Relaxed crystal structures

La4Se7S (P1), relaxed in r2SCAN+rVV10:
{"group": "P1", "cell": {"a": 4.236, "b": 8.482, "c": 8.53, "alpha": 89.85, "beta": 89.99, "gamma": 89.98}, "sites": [["La", "1a", 0, 0, 0], ["La", "1a", 0.0504, 0.5001, 0.9901], ["La", "1a", 0.4929, 0.2509, 0.5527], ["La", "1a", 0.5628, 0.7401, 0.5527], ["Se", "1a", 0.0188, 0.9987, 0.6403], ["Se", "1a", 0.1042, 0.7542, 0.2766], ["Se", "1a", 0.459, 0.9887, 0.2742], ["Se", "1a", 0.5191, 0.2483, 0.9088], ["Se", "1a", 0.5349, 0.7473, 0.9086], ["Se", "1a", 0.5988, 0.49, 0.2709], ["Se", "1a", 0.9531, 0.2584, 0.277], ["S", "1a", 0.0377, 0.499, 0.6393]]}

Cs2SeS (P21/c), relaxed in r2SCAN+rVV10:
{"group": "P2_1/c", "cell": {"a": 8.595, "b": 5.982, "c": 12.328, "beta": 95.68}, "sites": [["Cs", "4e", -0.0009, 0.2188, 0.1195], ["Cs", "4e", 0.4324, 0.5326, 0.8483], ["Se", "4e", 0.3475, 0.549, 0.5541], ["S", "4e", 0.1929, 0.7117, 0.1404]]}

Ge5TeSe4 (C2/m), relaxed in r2SCAN+rVV10:
{"group": "C2/m", "cell": {"a": 13.273, "b": 4.009, "c": 9.822, "beta": 119.45}, "sites": [["Ge", "2a", 0, 0, 0], ["Ge", "4i", 0.2052, 0, 0.8064], ["Ge", "4i", 0.3988, 0, 0.6126], ["Te", "2c", 0, 0, 0.5], ["Se", "4i", 0.2024, 0, 0.293], ["Se", "4i", 0.4055, 0, 0.1051]]}

Ge5TeSe4 (Cm), relaxed in r2SCAN+rVV10:
{"group": "Cm", "cell": {"a": 13.355, "b": 3.974, "c": 10.555, "beta": 121.32}, "sites": [["Ge", "2a", 0, 0, 0], ["Ge", "2a", 0.2069, 0, 0.814], ["Ge", "2a", 0.7962, 0, 0.1975], ["Ge", "2a", 0.3872, 0, 0.5968], ["Ge", "2a", 0.5977, 0, 0.3918], ["Te", "2a", 0, 0, 0.5342], ["Se", "2a", 0.1985, 0, 0.333], ["Se", "2a", 0.801, 0, 0.7485], ["Se", "2a", 0.4001, 0, 0.1422], ["Se", "2a", 0.597, 0, 0.9372]]}

Ge5TeSe4 (C2/m), no spin, relaxed in r2SCAN+rVV10:
{"group": "C2/m", "cell": {"a": 32.912, "b": 3.816, "c": 8.993, "beta": 118.39}, "sites": [["Ge", "4i", 0.0473, 0, 0.1272], ["Ge", "4i", 0.2507, 0, 0.1222], ["Ge", "4i", 0.4466, 0, 0.1123], ["Ge", "4i", 0.6524, 0, 0.1291], ["Ge", "4i", 0.8487, 0, 0.1132], ["Te", "4i", 0.1419, 0, 0.3215], ["Se", "4i", 0.3383, 0, 0.2826], ["Se", "4i", 0.5343, 0, 0.2891], ["Se", "4i", 0.7403, 0, 0.2913], ["Se", "4i", 0.9362, 0, 0.2812]]}

Hf2Se3S3 (Pm), relaxed in r2SCAN+rVV10:
{"group": "Pm", "cell": {"a": 5.304, "b": 3.669, "c": 9.308, "beta": 97.9}, "sites": [["Hf", "1a", 0, 0, 0], ["Hf", "1b", 0.425, 0.5, 0.6785], ["Se", "1a", 0.1709, 0, 0.4957], ["Se", "1a", 0.4748, 0, 0.8953], ["Se", "1b", 0.9495, 0.5, 0.7838], ["S", "1a", 0.5958, 0, 0.5216], ["S", "1b", 0.238, 0.5, 0.1625], ["S", "1b", 0.8454, 0.5, 0.1655]]}

Hf2Se3S3 (Pm), relaxed in r2SCAN+rVV10:
{"group": "Pm", "cell": {"a": 5.19, "b": 3.654, "c": 9.332, "beta": 97.37}, "sites": [["Hf", "1a", 0, 0, 0], ["Hf", "1b", 0.4353, 0.5, 0.7047], ["S", "1a", 0.4781, 0, 0.9018], ["S", "1b", 0.9567, 0.5, 0.8033], ["Se", "1a", 0.1807, 0, 0.5181], ["S", "1a", 0.6139, 0, 0.5465], ["Se", "1b", 0.2736, 0.5, 0.1733], ["Se", "1b", 0.8241, 0.5, 0.1853]]}

GeSiS4 (I-4), relaxed in r2SCAN+rVV10:
{"group": "I-4", "cell": {"a": 5.515, "c": 8.882}, "sites": [["Ge", "2a", 0, 0, 0], ["Si", "2c", 0, 0.5, 0.25], ["S", "8g", 0.2308, 0.2593, 0.1287]]}
